Relaxed crystal structures

PmCu3 (P63/mmc), relaxed in r2SCAN:
{"group": "P6_3/mmc", "cell": {"a": 6.158, "c": 4.261}, "sites": [["Pm", "2c", "1/3", "2/3", 0.25], ["Cu", "6h", 0.8672, 0.7344, 0.25]]}

PmZn3 (P63/mmc), relaxed in r2SCAN:
{"group": "P6_3/mmc", "cell": {"a": 6.439, "c": 4.338}, "sites": [["Pm", "2c", "1/3", "2/3", 0.25], ["Zn", "6h", 0.8584, 0.7168, 0.25]]}

ThZn3 (P63/mmc), relaxed in r2SCAN:
{"group": "P6_3/mmc", "cell": {"a": 6.549, "c": 4.281}, "sites": [["Th", "2c", "1/3", "2/3", 0.25], ["Zn", "6h", 0.8614, 0.7228, 0.25]]}

PmAl3 (P63/mmc), relaxed in r2SCAN:
{"group": "P6_3/mmc", "cell": {"a": 6.462, "c": 4.585}, "sites": [["Pm", "2c", "1/3", "2/3", 0.25], ["Al", "6h", 0.8589, 0.7178, 0.25]]}

AcSi3 (P63/mmc), relaxed in r2SCAN:
{"group": "P6_3/mmc", "cell": {"a": 6.56, "c": 4.592}, "sites": [["Ac", "2c", "1/3", "2/3", 0.25], ["Si", "6h", 0.8734, 0.7468, 0.25]]}
